Relaxed point defects in AlN (P63mc)

Each is one defect in a periodic cell, named by the atoms that it adds and removes. Nearby atoms may have rearranged, and its site needn't be the most stable one. Unless it was free, the lattice is the bulk crystal's, which may come from another functional.

Al in place of one N atom (Al49N47, charge +2), loosely relaxed in r2SCAN:
96
Lattice="0 0 10.0343 9.292 5.3647 0 0 10.7294 0" pbc="T T T"
Al 1.564 2.721 -0.001
Al 4.639 2.708 0.007
Al 0 5.373 0.003
Al 3.096 5.388 0.002
Al 6.186 5.381 0.026
Al 4.665 8.061 0.002
Al 7.75 8.066 0.002
Al 6.21 10.732 0.006
Al 3.138 10.758 0.018
Al 7.652 13.387 0.024
Al 0.042 9.759 1.346
N 1.566 2.673 1.893
N 4.651 2.708 1.907
N 0.002 5.362 1.896
N 3.017 5.405 1.895
N 6.02 5.386 1.916
N 7.78 7.963 1.9
N 4.626 8.052 1.904
N 1.431 8.196 1.907
N 6.257 10.684 1.897
N 3.307 10.78 1.908
N 7.683 13.318 1.93
Al 0.07 1.677 2.499
Al 3.13 1.813 2.524
Al 1.518 4.465 2.516
Al 4.53 4.486 2.528
Al 6.173 7.14 2.523
Al 3.08 7.173 2.529
Al 4.752 9.815 2.532
Al 7.783 9.79 2.514
Al 6.144 12.447 2.54
Al 7.408 4.391 2.61
Al 9.237 12.475 2.578
Al 1.892 9.959 2.699
N 0.002 1.735 4.406
N 1.532 4.469 4.396
N 4.605 4.472 4.41
N 3.074 7.169 4.407
N 6.18 7.15 4.406
N 4.668 9.827 4.415
N 7.756 9.826 4.396
N 3.099 12.513 4.411
N 6.179 12.508 4.425
N 9.285 12.523 4.449
N 7.695 4.458 4.483
N 1.587 9.849 4.527
Al 1.549 2.687 4.982
Al 4.636 2.69 5.026
Al 3.067 5.369 5.019
Al 6.13 5.376 5.029
Al 4.643 8.048 5.024
Al 7.739 8.043 4.973
Al 6.215 10.719 5.026
Al 9.289 10.718 5.028
Al 9.277 16.076 5.039
Al 1.548 8.037 5.057
Al 3.171 10.752 5.066
Al 7.718 13.388 5.051
N 1.559 2.724 6.876
N 4.646 2.699 6.924
N 0.003 5.377 6.924
N 3.083 5.389 6.916
N 6.141 5.373 6.907
N 4.645 8.061 6.922
N 7.738 8.085 6.87
N 3.16 10.743 6.93
N 6.212 10.743 6.92
N 1.551 8.057 6.962
N 7.737 13.416 6.957
N 9.291 5.387 7.109
Al 1.696 0.987 7.46
Al 0.001 3.589 7.52
Al 3.107 3.611 7.531
Al 6.177 3.597 7.546
Al 1.546 6.253 7.546
Al 4.613 6.281 7.548
Al 7.599 6.347 7.456
Al 3.121 8.961 7.547
Al 6.193 8.966 7.532
Al 7.748 11.613 7.546
Al 9.287 14.23 7.529
Al 4.694 11.652 7.556
Al 0.01 0.161 9.134
N 7.685 6.316 9.349
N 1.63 0.96 9.353
N 0.006 3.585 9.414
N 3.102 3.61 9.422
N 6.189 3.606 9.43
N 1.54 6.288 9.434
N 4.639 6.28 9.429
N 3.116 8.973 9.434
N 6.207 8.955 9.424
N 7.758 11.64 9.426
N 4.68 11.652 9.435
N 0.004 9.028 9.542
Al 1.623 8.045 10.009

Al in place of one N atom (Al49N47, charge +4), loosely relaxed in r2SCAN:
96
Lattice="0 0 10.0343 9.292 5.3647 0 0 10.7294 0" pbc="T T T"
N 3.077 5.251 1.823
N 6.284 10.801 1.824
N 1.521 2.65 1.885
N 0.013 5.394 1.886
N 6.161 5.395 1.886
N 4.546 8.104 1.931
N 7.7 8.061 1.887
N 4.627 13.385 1.886
N 7.758 13.453 1.883
N 1.585 8.144 1.955
N 3.032 10.648 1.954
Al 3.077 6.945 2.35
Al 1.174 10.054 2.285
Al 4.816 9.953 2.351
Al 3.078 1.792 2.529
Al 4.627 4.432 2.5
Al 1.516 4.451 2.5
Al 6.158 7.173 2.526
Al 7.767 9.87 2.502
Al 9.277 12.532 2.529
Al 6.196 12.555 2.5
Al 7.598 4.44 2.556
Al 9.246 7.293 2.556
Al 2.964 9.016 3.347
N 3.042 7.288 4.294
N 1.551 9.832 4.32
N 4.5 9.813 4.296
N 3.062 1.845 4.403
N 1.513 4.508 4.381
N 4.613 4.516 4.381
N 7.727 4.485 4.405
N 6.173 7.164 4.4
N 9.271 7.16 4.405
N 7.687 9.84 4.382
N 6.144 12.528 4.381
N 9.225 12.518 4.403
Al 1.521 2.734 5.024
Al 4.62 2.727 5.013
Al 3.059 5.386 4.997
Al 6.161 5.383 5.024
Al 9.257 5.386 5.026
Al 7.709 8.066 5.025
Al 9.239 10.729 5.014
Al 6.156 10.751 4.997
Al 7.685 13.409 5.022
Al 1.404 8.007 5.092
Al 4.684 8.023 5.069
Al 3.058 10.874 5.09
N 1.515 2.705 6.907
N 4.619 2.703 6.902
N 3.065 5.404 6.884
N 6.165 5.381 6.909
N 9.275 5.374 6.926
N 1.513 8.062 6.925
N 4.612 8.066 6.913
N 7.713 8.065 6.91
N 6.145 10.738 6.884
N 9.26 10.743 6.902
N 3.066 10.753 6.923
N 7.707 13.429 6.905
Al 1.531 0.935 7.521
Al 3.072 3.596 7.505
Al 6.161 3.593 7.529
Al 1.51 6.262 7.533
Al 4.618 6.27 7.527
Al 7.697 6.286 7.504
Al 3.067 8.96 7.523
Al 6.169 8.96 7.529
Al 9.26 8.963 7.53
Al 7.714 11.637 7.506
Al 4.624 11.655 7.533
Al 9.248 14.301 7.521
N 1.534 0.906 9.431
N 3.072 3.567 9.388
N 6.168 3.591 9.421
N 1.534 6.281 9.426
N 4.617 6.277 9.421
N 7.704 6.282 9.415
N 3.071 8.957 9.406
N 6.165 8.958 9.422
N 9.268 8.957 9.422
N 4.62 11.624 9.427
N 7.739 11.65 9.389
N 9.274 14.312 9.433
Al 9.252 5.387 9.761
Al 1.524 2.707 10.009
Al 4.619 2.687 10.01
Al 3.074 5.339 9.954
Al 6.156 5.373 10.009
Al 1.546 8.064 10
Al 4.612 8.066 9.983
Al 7.717 8.076 10.01
Al 3.081 10.724 9.999
Al 6.206 10.762 9.955
Al 9.273 10.75 10.011
Al 7.708 13.421 10.007

Al in place of one N atom (Al49N47, charge +6), loosely relaxed in r2SCAN:
96
Lattice="0 0 10.0343 9.292 5.3647 0 0 10.7294 0" pbc="T T T"
Al 1.523 2.686 0.032
Al 4.68 2.73 0.001
Al 9.268 10.676 0.001
Al 7.727 13.432 0.033
Al 1.529 9.847 0.816
N 1.562 8.178 1.845
N 2.991 10.653 1.845
N 1.523 2.675 1.921
N 3.07 5.331 1.852
N 0.002 5.41 1.9
N 6.156 5.384 1.904
N 4.623 8.06 1.889
N 7.707 8.07 1.903
N 6.21 10.77 1.852
N 4.608 13.387 1.901
N 7.736 13.437 1.922
Al 3.148 7.047 2.444
Al 4.764 9.843 2.444
Al 4.577 4.445 2.511
Al 1.533 4.509 2.521
Al 6.172 7.165 2.546
Al 7.73 9.906 2.511
Al 6.152 12.511 2.522
Al 3.056 1.777 2.554
Al 9.28 12.558 2.554
Al 7.389 4.311 2.687
Al 9.252 7.537 2.687
Al 2.381 9.355 3.152
N 2.998 7.275 4.321
N 4.489 9.858 4.321
N 3.064 1.805 4.433
N 1.504 4.481 4.394
N 4.602 4.511 4.375
N 6.131 7.188 4.414
N 7.686 9.851 4.375
N 6.162 12.549 4.394
N 9.26 12.536 4.433
N 7.719 4.503 4.466
N 9.251 7.156 4.465
N 1.531 9.844 4.656
Al 4.623 2.729 5.009
Al 3.048 5.384 4.985
Al 6.112 5.412 5.033
Al 4.594 8.076 5.019
Al 7.66 8.092 5.033
Al 9.239 10.725 5.009
Al 6.153 10.761 4.985
Al 1.542 2.72 5.057
Al 9.249 5.389 5.09
Al 7.707 13.398 5.057
Al 1.455 7.996 5.173
Al 3.094 10.835 5.174
N 1.529 2.688 6.948
N 4.645 2.723 6.895
N 3.074 5.367 6.87
N 6.124 5.385 6.9
N 4.591 8.079 6.918
N 7.69 8.098 6.899
N 6.181 10.748 6.87
N 9.256 10.71 6.895
N 7.728 13.425 6.948
N 1.534 8.002 7.044
N 3.129 10.764 7.044
N 9.25 5.389 7.174
Al 1.616 0.956 7.534
Al 3.101 3.586 7.521
Al 6.173 3.611 7.538
Al 1.52 6.155 7.506
Al 4.584 6.276 7.522
Al 7.551 6.37 7.48
Al 9.251 8.942 7.538
Al 6.148 8.987 7.522
Al 7.738 11.616 7.522
Al 4.722 11.701 7.505
Al 9.272 14.218 7.533
Al 3.08 8.951 7.562
Al 9.152 5.446 9.179
N 3.09 3.507 9.415
N 6.225 3.62 9.432
N 1.545 6.085 9.38
N 4.594 6.273 9.418
N 7.625 6.327 9.386
N 9.27 8.894 9.432
N 6.156 8.98 9.418
N 4.795 11.714 9.38
N 7.801 11.667 9.415
N 3.006 8.994 9.511
N 0.104 9.004 9.579
N 1.548 11.504 9.577
Al 1.582 7.776 9.853
Al 3.348 10.835 9.851
Al 3.11 5.279 9.995
Al 6.147 5.386 10.029
Al 4.646 8.047 10.024
Al 7.701 8.078 10.029
Al 6.275 10.762 9.995

Al in place of one N atom (Al49N47, charge -2), loosely relaxed in r2SCAN:
96
Lattice="0 0 10.0343 9.292 5.3647 0 0 10.7294 0" pbc="T T T"
Al 1.53 2.653 0.019
Al 4.641 2.679 0.017
Al 0.001 5.371 0.016
Al 3.098 5.365 0.011
Al 6.231 5.362 0.019
Al 4.652 8.044 0.016
Al 7.763 8.018 0.019
Al 1.534 8.078 0.018
Al 3.063 10.728 0.019
Al 6.195 10.73 0.011
Al 7.759 13.445 0.018
Al 9.291 5.364 1.793
N 4.617 2.666 1.917
N 1.617 2.818 1.916
N 0 5.396 1.916
N 3.096 5.364 1.895
N 6.039 5.355 1.917
N 1.634 7.915 1.916
N 4.673 8.032 1.916
N 7.672 8.187 1.917
N 3.25 10.721 1.916
N 6.194 10.729 1.895
N 7.658 13.283 1.917
Al 3.055 1.764 2.528
Al 4.563 4.439 2.527
Al 1.561 4.554 2.526
Al 3.165 7.099 2.526
Al 6.234 7.128 2.528
Al 4.725 9.804 2.526
Al 7.73 9.921 2.527
Al 6.126 12.462 2.526
Al 9.291 12.565 2.528
Al 7.498 4.33 2.575
Al 9.289 7.433 2.576
Al 1.79 9.693 2.575
N 3.08 1.779 4.425
N 4.601 4.448 4.418
N 1.549 4.518 4.419
N 3.136 7.127 4.418
N 6.208 7.144 4.425
N 4.687 9.813 4.419
N 7.74 9.883 4.419
N 6.153 12.491 4.418
N 9.29 12.535 4.425
N 7.623 4.402 4.472
N 9.29 7.288 4.473
N 1.664 9.767 4.472
Al 9.29 5.364 4.624
Al 1.556 2.73 5.026
Al 4.625 2.671 5.033
Al 6.147 5.348 5.026
Al -0.001 5.388 5.034
Al 1.585 8.015 5.026
Al 4.665 8.036 5.033
Al 7.733 8.095 5.026
Al 3.142 10.713 5.026
Al 7.705 13.38 5.026
Al 3.096 5.365 5.053
Al 6.194 10.729 5.053
N 0 0 6.848
N 1.561 2.724 6.9
N 4.639 2.679 6.932
N 0 5.372 6.932
N 3.097 5.364 6.947
N 6.152 5.356 6.9
N 1.577 8.016 6.899
N 4.652 8.044 6.932
N 7.73 8.088 6.899
N 3.139 10.72 6.9
N 6.194 10.73 6.946
N 7.714 13.38 6.899
Al 1.576 0.91 7.412
Al 7.716 6.274 7.411
Al 0 8.91 7.412
Al 0 3.577 7.538
Al 6.194 3.576 7.538
Al 3.097 8.942 7.538
Al 3.098 3.575 7.568
Al 1.548 6.259 7.566
Al 4.646 6.261 7.567
Al 6.194 8.94 7.567
Al 4.646 11.625 7.567
Al 7.745 11.623 7.567
N 1.634 0.943 9.257
N 7.661 6.308 9.256
N 0.002 8.844 9.256
N 0.001 3.581 9.428
N 3.098 3.579 9.443
N 6.191 3.575 9.428
N 1.551 6.259 9.441
N 4.646 6.258 9.441
N 3.102 8.94 9.428
N 6.197 8.943 9.441
N 4.648 11.623 9.442
N 7.743 11.624 9.441
Al 0 -0.001 9.602

Al in place of one N atom (Al49N47, charge -4), loosely relaxed in r2SCAN:
96
Lattice="0 0 10.0343 9.292 5.3647 0 0 10.7294 0" pbc="T T T"
Al 3.138 5.379 0.028
Al 1.552 8.017 0.032
Al 4.674 13.423 0.03
Al 7.749 13.367 0.029
N 7.676 8.084 1.637
N 1.618 2.705 1.761
N 4.628 8.07 1.848
N 0.014 10.652 1.754
N 0.035 5.34 1.879
N 6.234 5.346 1.876
N 3.142 5.375 1.913
N 1.562 8.014 1.916
N 6.168 10.731 1.85
N 3.06 10.751 1.883
N 4.681 13.417 1.914
N 7.756 13.367 1.913
Al 9.26 7.164 2.234
Al 3.091 1.811 2.517
Al 1.581 4.439 2.52
Al 4.695 4.481 2.539
Al 0.015 7.105 2.541
Al 6.219 7.174 2.457
Al 1.524 9.828 2.515
Al 7.738 9.799 2.458
Al 4.613 9.853 2.494
Al 7.785 15.186 2.52
Al 3.14 7.163 2.562
Al 6.204 12.475 2.56
N 6.016 7.12 4.286
N 4.503 9.921 4.338
N 7.683 10.01 4.288
N 4.722 4.482 4.412
N 1.694 4.569 4.395
N 0.03 7.079 4.415
N 3.145 7.192 4.436
N 1.553 9.703 4.392
N 6.192 12.458 4.434
N 3.212 12.582 4.392
N 7.734 15.023 4.394
Al 9.086 7.278 4.531
Al 0.012 5.242 4.975
Al 3.212 5.427 5.013
Al 6.311 5.419 4.972
Al 1.569 7.965 5.015
Al 2.989 10.794 4.983
Al 7.75 13.283 5.013
Al 4.729 13.435 5.014
Al 4.707 8.184 5.089
Al 0.004 10.464 5.148
Al 6.106 10.615 5.089
Al 1.769 2.81 5.152
Al 7.234 8.35 5.281
N 4.676 2.725 6.917
N 0.007 5.35 6.901
N 3.135 5.374 6.92
N 6.202 5.366 6.897
N 1.531 8 6.919
N 3.089 10.742 6.904
N 7.758 13.375 6.919
N 4.504 8.02 7.005
N 6.151 10.87 7.003
N 1.681 2.736 7.071
N 0.021 10.581 7.063
N 7.713 8.068 7.278
Al 6.089 9.005 7.389
Al 1.528 0.903 7.468
Al 0.033 3.553 7.486
Al 1.569 6.225 7.525
Al 7.78 6.242 7.467
Al 4.661 6.273 7.546
Al 3.029 8.951 7.548
Al 7.744 11.604 7.547
Al 6.236 14.306 7.522
Al 3.188 3.63 7.58
Al 0.002 8.833 7.581
Al 4.612 11.683 7.552
N 6.095 8.998 9.342
N 1.541 0.898 9.375
N 0.051 3.602 9.389
N 3.179 3.62 9.444
N 1.581 6.242 9.425
N 7.746 6.202 9.379
N 4.677 6.261 9.438
N 0.002 8.848 9.441
N 3.044 8.961 9.437
N 7.758 11.594 9.439
N 4.603 11.657 9.441
N 6.227 14.285 9.422
Al 7.698 8.072 9.756
Al 1.592 2.704 9.929
Al 0.001 10.681 9.924
Al 0.026 5.337 10.03
Al 6.232 5.356 10.025
Al 4.632 8.079 9.995
Al 6.162 10.723 9.997
Al 3.057 10.752 10.03

Al in place of one N atom (Al49N47, charge +3, atomic moments summing to 0.4 μB), loosely relaxed in r2SCAN:
96
Lattice="0 0 10.0343 9.292 5.3647 0 0 10.7294 0" pbc="T T T"
Al 6.164 5.387 0.006
Al 3.132 10.753 0.005
Al 9.276 14.778 1.36
N 1.554 2.651 1.898
N 4.671 2.718 1.899
N -0.001 5.354 1.891
N 3.028 5.395 1.891
N 6.048 5.411 1.904
N 7.754 7.995 1.9
N 1.459 8.149 1.887
N 4.624 8.08 1.898
N 6.259 10.741 1.891
N 3.239 10.777 1.902
N 7.813 13.475 1.887
Al 0.018 1.76 2.528
Al 3.138 1.815 2.526
Al 1.525 4.455 2.518
Al 4.546 4.495 2.523
Al 3.101 7.163 2.524
Al 6.157 7.176 2.526
Al 7.768 9.809 2.518
Al 4.735 9.854 2.524
Al 6.186 12.508 2.523
Al 9.287 12.429 2.6
Al 7.405 4.503 2.695
Al 1.859 9.909 2.707
N 0 1.747 4.416
N 3.11 1.794 4.407
N 1.537 4.471 4.394
N 4.623 4.484 4.402
N 3.077 7.175 4.4
N 6.18 7.16 4.406
N 4.666 9.849 4.403
N 7.754 9.834 4.394
N 6.212 12.537 4.4
N 7.708 4.483 4.516
N 1.581 9.85 4.529
N 9.29 12.523 4.452
Al 1.561 2.692 4.994
Al 4.649 2.701 5.016
Al 0 5.345 5.035
Al 3.075 5.373 5.014
Al 4.642 8.066 5.017
Al 7.732 8.055 4.991
Al 6.216 10.735 5.014
Al 6.124 5.4 5.062
Al 9.29 5.366 5.078
Al 1.555 8.036 5.069
Al 3.168 10.764 5.066
Al 7.734 13.399 5.07
N 1.557 2.714 6.885
N 4.648 2.697 6.912
N 0.001 5.367 6.923
N 3.086 5.383 6.909
N 6.144 5.38 6.926
N 4.644 8.062 6.913
N 7.737 8.078 6.883
N 3.149 10.746 6.93
N 6.206 10.746 6.908
N 1.554 8.052 6.969
N 7.736 13.415 6.969
N 9.291 5.382 7.127
Al 1.678 0.975 7.484
Al 0.001 3.58 7.524
Al 3.106 3.604 7.525
Al 6.166 3.6 7.536
Al 1.546 6.239 7.534
Al 4.607 6.286 7.546
Al 7.614 6.34 7.481
Al -0.001 8.871 7.522
Al 3.125 8.965 7.536
Al 6.189 8.966 7.525
Al 7.746 11.601 7.533
Al 4.687 11.651 7.546
Al 0 0.139 9.227
N 1.615 0.941 9.379
N 0.002 3.573 9.418
N 3.094 3.595 9.42
N 6.176 3.605 9.424
N 1.541 6.26 9.422
N 4.624 6.282 9.429
N 7.677 6.306 9.375
N 3.117 8.971 9.423
N 6.202 8.954 9.421
N 4.672 11.647 9.43
N 7.751 11.617 9.419
N 9.29 14.349 9.532
Al 1.556 2.708 10.032
Al 4.629 2.701 10.029
Al 0.001 5.357 10.026
Al 3.093 5.369 10.028
Al 1.654 8.007 9.964
Al 4.663 8.064 10.028
Al 7.742 8.068 10.032
Al 6.198 10.727 10.028
Al 7.633 13.361 9.962

Al in place of one N atom (Al49N47, charge +1, atomic moments summing to 0.4 μB), loosely relaxed in r2SCAN:
96
Lattice="0 0 10.0343 9.292 5.3647 0 0 10.7294 0" pbc="T T T"
Al 4.643 2.71 0.009
Al 0.001 5.377 0.006
Al 3.094 5.391 0.005
Al 6.191 5.39 0.023
Al 1.607 8.059 0
Al 4.658 8.067 0.004
Al 6.209 10.744 0.01
Al 3.123 10.764 0.016
Al 7.679 13.412 0.036
Al 0.023 9.968 1.355
N 1.563 2.665 1.887
N 4.645 2.692 1.911
N 0.001 5.364 1.899
N 3.026 5.38 1.898
N 6.027 5.374 1.922
N 4.633 8.044 1.906
N 7.763 7.981 1.892
N 1.499 8.121 1.92
N 6.249 10.689 1.9
N 3.282 10.756 1.917
N 7.684 13.324 1.939
Al 0.05 1.641 2.444
Al 1.516 4.456 2.512
Al 4.537 4.47 2.527
Al 3.088 7.149 2.529
Al 6.176 7.134 2.519
Al 4.745 9.809 2.529
Al 7.78 9.796 2.511
Al 3.118 12.521 2.52
Al 6.15 12.451 2.542
Al 7.434 4.391 2.637
Al 9.26 12.498 2.571
Al 1.859 9.891 2.708
N -0.001 1.727 4.375
N 1.531 4.465 4.393
N 4.601 4.46 4.411
N 6.182 7.141 4.405
N 3.084 7.154 4.416
N 4.677 9.819 4.413
N 7.757 9.826 4.393
N 3.101 12.504 4.409
N 6.181 12.503 4.431
N 7.678 4.446 4.509
N 1.61 9.825 4.548
N 9.287 12.523 4.452
Al 1.541 2.676 4.962
Al 4.635 2.681 5.029
Al 3.067 5.359 5.022
Al 6.124 5.366 5.032
Al 4.647 8.04 5.025
Al 7.746 8.037 4.956
Al 6.218 10.714 5.028
Al 9.29 10.718 5.025
Al 9.283 16.06 5.01
Al 1.554 8.026 5.072
Al 3.175 10.739 5.061
Al 7.721 13.385 5.066
N 7.74 8.088 6.849
N 1.555 2.725 6.853
N 4.646 2.696 6.927
N 0.002 5.379 6.923
N 3.079 5.386 6.919
N 6.134 5.37 6.903
N 4.647 8.058 6.924
N 3.167 10.738 6.921
N 6.215 10.745 6.923
N 1.548 8.057 6.972
N 7.743 13.42 6.968
N 9.291 5.395 7.074
Al 1.673 0.971 7.43
Al 7.62 6.335 7.428
Al 0 3.586 7.51
Al 3.1 3.603 7.53
Al 3.118 8.961 7.55
Al 6.197 8.963 7.529
Al 6.18 3.598 7.55
Al 1.543 6.258 7.555
Al 4.615 6.278 7.554
Al 4.688 11.648 7.562
Al 7.752 11.622 7.557
Al 9.29 14.267 7.558
Al 0.002 0.238 9.28
N 1.675 0.996 9.288
N 7.627 6.359 9.285
N 0.005 3.585 9.409
N 3.107 3.618 9.42
N 6.192 3.609 9.435
N 1.54 6.29 9.44
N 4.632 6.285 9.434
N 3.11 8.977 9.436
N 6.196 8.972 9.421
N 7.758 11.648 9.436
N 4.679 11.654 9.441
N 0.006 9.023 9.537
Al 1.571 2.719 10.025
Al 7.735 8.074 10.027

Al in place of one N atom (Al49N47, charge +5, atomic moments summing to 0.4 μB), loosely relaxed in r2SCAN:
96
Lattice="0 0 10.0343 9.292 5.3647 0 0 10.7294 0" pbc="T T T"
Al 1.524 2.696 0.028
Al 7.719 13.427 0.028
Al 1.19 10.043 1.105
N 1.528 2.665 1.918
N 3.077 5.32 1.858
N 0.008 5.407 1.9
N 6.173 5.377 1.896
N 4.628 8.057 1.88
N 7.722 8.059 1.897
N 1.552 8.198 1.875
N 2.969 10.651 1.875
N 6.224 10.768 1.858
N 4.614 13.383 1.9
N 7.747 13.438 1.918
Al 3.15 7.04 2.435
Al 4.77 9.845 2.435
Al 4.606 4.439 2.512
Al 1.527 4.487 2.524
Al 6.182 7.159 2.527
Al 7.75 9.884 2.512
Al 6.169 12.527 2.524
Al 3.066 1.778 2.554
Al 7.536 4.386 2.625
Al 9.261 7.372 2.624
Al 9.284 12.549 2.554
Al 2.43 9.326 3.167
N 3.009 7.272 4.316
N 4.498 9.851 4.316
N 3.068 1.808 4.433
N 1.508 4.484 4.399
N 4.602 4.507 4.38
N 6.148 7.178 4.397
N 7.688 9.853 4.38
N 6.161 12.544 4.399
N 9.26 12.531 4.433
N 7.732 4.5 4.453
N 9.26 7.146 4.453
N 1.548 9.835 4.648
Al 1.535 2.717 5.042
Al 4.624 2.725 5.015
Al 3.05 5.384 4.989
Al 6.128 5.397 5.01
Al 4.615 8.064 5.007
Al 7.681 8.087 5.01
Al 9.243 10.725 5.015
Al 6.154 10.759 4.989
Al 7.706 13.405 5.042
Al 9.265 5.379 5.086
Al 1.457 7.993 5.166
Al 3.098 10.834 5.166
N 1.529 2.687 6.94
N 4.637 2.71 6.907
N 3.066 5.375 6.879
N 6.127 5.374 6.884
N 4.614 8.066 6.894
N 7.701 8.1 6.884
N 9.264 10.723 6.907
N 6.17 10.751 6.879
N 7.729 13.427 6.941
N 1.537 8.013 7.021
N 3.121 10.756 7.021
N 9.251 5.388 7.158
Al 1.62 0.951 7.539
Al 3.095 3.59 7.521
Al 6.169 3.602 7.534
Al 1.522 6.191 7.535
Al 4.592 6.27 7.517
Al 7.552 6.369 7.458
Al 3.1 8.94 7.544
Al 9.257 8.95 7.534
Al 6.158 8.983 7.517
Al 7.73 11.619 7.521
Al 4.692 11.681 7.535
Al 9.278 14.216 7.539
Al 9.143 5.451 9.159
N 3.079 3.531 9.413
N 6.205 3.601 9.429
N 1.543 6.186 9.415
N 4.606 6.257 9.411
N 7.613 6.334 9.359
N 3.097 8.942 9.436
N 9.277 8.921 9.429
N 6.177 8.977 9.411
N 4.707 11.665 9.415
N 7.774 11.663 9.413
N 0.069 9.015 9.573
N 1.52 11.527 9.573
Al 1.622 7.915 9.925
Al 3.249 10.732 9.924
Al 4.651 2.703 10.033
Al 3.094 5.31 9.996
Al 6.15 5.375 10.022
Al 4.665 8.036 10.001
Al 7.712 8.081 10.022
Al 9.277 10.715 10.033
Al 6.241 10.76 9.997

Al in place of one N atom (Al49N47, charge -1, atomic moments summing to 0.5 μB), loosely relaxed in r2SCAN:
96
Lattice="0 0 10.0343 9.292 5.3647 0 0 10.7294 0" pbc="T T T"
Al 1.55 2.665 0.004
Al 4.653 2.685 0.011
Al 0.004 5.366 0.01
Al 3.102 5.368 0.006
Al 6.223 5.365 0.014
Al 4.654 8.046 0.007
Al 7.759 8.029 0.004
Al 1.544 8.064 -0.001
Al 6.201 10.729 0.006
Al 7.761 13.434 0.015
Al 9.22 5.357 1.756
N 1.635 2.821 1.904
N 0 5.388 1.911
N 3.093 5.388 1.893
N 6.068 5.352 1.922
N 1.594 7.994 1.913
N 4.666 8.034 1.908
N 7.713 8.125 1.917
N 3.197 10.722 1.906
N 6.185 10.704 1.893
N 7.656 13.262 1.914
N 4.627 13.399 1.913
Al 3.071 1.776 2.525
Al 4.566 4.45 2.523
Al 1.566 4.559 2.524
Al 3.14 7.128 2.52
Al 6.218 7.131 2.53
Al 4.699 9.804 2.52
Al 7.732 9.892 2.52
Al 6.125 12.444 2.526
Al 9.281 12.55 2.53
Al 0.067 2.074 2.595
Al 7.479 15 2.605
Al 1.768 9.739 2.651
N 1.546 4.508 4.413
N 4.604 4.45 4.412
N 3.123 7.134 4.411
N 6.205 7.143 4.42
N 4.674 9.816 4.411
N 7.74 9.871 4.409
N 3.082 12.507 4.42
N 6.157 12.491 4.416
N 9.289 12.533 4.424
N 0.001 1.892 4.471
N 7.635 4.407 4.487
N 1.643 9.781 4.511
Al 9.285 16.087 4.761
Al 1.562 2.725 5.032
Al 4.628 2.672 5.029
Al 3.094 5.365 5.044
Al 6.14 5.351 5.028
Al 1.578 8.008 5.038
Al 4.66 8.036 5.027
Al 7.73 8.09 5.02
Al 3.147 10.721 5.04
Al 6.193 10.724 5.043
Al 9.289 10.746 5.028
Al 7.707 13.372 5.039
N 1.563 2.719 6.903
N 4.645 2.681 6.927
N 0.001 5.369 6.927
N 3.097 5.366 6.938
N 6.151 5.356 6.898
N 9.288 5.367 6.876
N 1.576 8.017 6.909
N 4.652 8.044 6.926
N 7.733 8.088 6.892
N 3.142 10.722 6.908
N 6.197 10.729 6.937
N 7.721 13.382 6.911
Al 7.698 6.285 7.413
Al 0.003 8.9 7.432
Al 1.589 11.644 7.423
Al 0.001 3.577 7.534
Al 6.196 3.578 7.539
Al 3.103 8.94 7.537
Al 3.106 3.58 7.558
Al 1.549 6.253 7.56
Al 4.643 6.262 7.56
Al 6.194 8.942 7.556
Al 4.656 11.629 7.56
Al 7.747 11.617 7.562
N 7.648 6.321 9.255
N 0.012 8.865 9.284
N 1.636 11.667 9.271
N 0.007 3.574 9.426
N 3.11 3.584 9.435
N 1.553 6.256 9.439
N 4.647 6.26 9.437
N 3.103 8.944 9.427
N 6.199 8.945 9.435
N 4.661 11.629 9.438
N 7.749 11.62 9.437
N 6.204 14.309 9.429
Al 9.275 5.393 9.538
Al 3.09 10.735 10.03
